Relaxed structures from a DFT study of the aqueous cleavage of the Si-Si bond of Si(GeH3)2(OH)-SiH3 (a cluster model of SiGe) by F⁻; 3 further explicit waters

They can include metastable forms and fragments. Learned potentials proposed many of the starting structures.

The reactants' complex (1 F, 2 Ge, 16 H, 4 O and 2 Si atoms, charge -1, singlet), relaxed in B3LYP-D4 in a continuum of water:
25
pbc="F F F"
O 0.286 1.44 -0.146
Si 1.091 0.005 0.098
Ge 1.7 -0.321 2.398
Ge -0.223 -1.875 -0.611
Si 3.054 0.093 -1.186
F -2.081 1.545 0.652
O -2.397 -0.099 2.657
O -3.081 0.554 -1.537
O -0.769 1.567 -2.801
H -0.666 1.508 0.213
H 2.38 0.935 2.986
H 0.486 -0.652 3.296
H 2.692 -1.499 2.521
H -1.588 -1.922 0.109
H -0.493 -1.845 -2.132
H 0.522 -3.191 -0.292
H 3.937 1.21 -0.752
H 2.742 0.283 -2.629
H 3.803 -1.183 -1.031
H -0.261 1.625 -1.967
H -1.502 -0.388 2.887
H -2.999 -0.409 -1.463
H -2.743 0.905 -0.666
H -1.623 1.186 -2.498
H -2.266 0.526 1.894

The products' complex (1 F, 2 Ge, 16 H, 4 O and 2 Si atoms, charge -1, singlet), relaxed in B3LYP-D4 in a continuum of water:
25
pbc="F F F"
O 1.088 0.696 1.145
Si -0.352 0.72 1.814
Ge -1.959 1.988 0.545
Ge -1.185 -1.456 2.422
Si -0.876 -1.026 -2.324
F -0.306 1.52 3.267
O 2.729 -0.418 -2.091
O 2.255 -1.562 0.439
O 1.524 1.946 -1.141
H -0.585 0.25 -3.021
H -1.459 3.427 0.268
H -3.321 2.112 1.269
H -2.245 1.343 -0.831
H -2.454 -1.359 3.302
H -1.561 -2.301 1.185
H -0.138 -2.265 3.225
H -0.364 -0.976 -0.94
H -0.234 -2.146 -3.056
H -2.344 -1.246 -2.3
H 2.312 0.448 -1.879
H 2.629 -0.917 -1.25
H 1.819 -0.715 0.762
H 3.044 -1.666 0.991
H 1.328 1.505 -0.259
H 0.655 2.098 -1.541

An intermediate (1 F, 2 Ge, 16 H, 4 O and 2 Si atoms, charge -1, singlet), relaxed in B3LYP-D4 in a continuum of water:
25
pbc="F F F"
O 0.608 -1.422 -0.39
Si 0.727 0.247 -0.758
Ge -0.473 1.897 0.516
Ge -1.284 -0.095 -2.29
Si 2.004 1.013 -2.576
F 2.141 0.334 0.36
O 1.761 -0.395 3.004
O -1.003 -0.783 3.271
O -1.681 -2.1 0.963
H -0.874 -1.9 0.428
H -1.838 1.363 1.016
H -0.809 3.107 -0.394
H 0.259 2.47 1.757
H -1.066 -1.057 -3.508
H -2.555 -0.707 -1.608
H -1.862 1.188 -2.977
H 3.328 1.621 -2.252
H 1.227 2.032 -3.337
H 2.271 -0.11 -3.522
H 0.789 -0.527 3.082
H 1.902 -0.115 2.078
H 1.315 -1.731 0.199
H -1.18 -1.392 4.004
H -1.306 -1.265 2.461
H -2.4 -1.674 0.472

An intermediate (1 F, 2 Ge, 16 H, 4 O and 2 Si atoms, charge -1, singlet), relaxed in B3LYP-D4 in a continuum of water:
25
pbc="F F F"
O -0.148 -0.851 -0.882
Si -1.552 -0.164 -0.386
Ge -1.843 1.923 -1.522
Ge -1.742 -0.065 2.003
Si 0.975 -3.004 1.209
F -2.785 -1.128 -0.891
O 1.531 0.496 -2.579
O 1.95 2.213 -0.471
O 2.383 0.237 1.45
H 0.314 -1.512 -0.219
H -1.415 1.817 -3
H -1.002 3.024 -0.846
H -3.324 2.353 -1.468
H -1.803 -1.471 2.634
H -0.55 0.701 2.607
H -3.038 0.687 2.38
H -0.16 -4.003 1.371
H 1.293 -2.797 2.682
H 2.091 -3.982 0.875
H 0.921 -0.061 -2.04
H 0.966 0.885 -3.264
H 1.095 2.644 -0.316
H 1.809 1.672 -1.287
H 2.192 0.921 0.768
H 1.842 -0.536 1.191
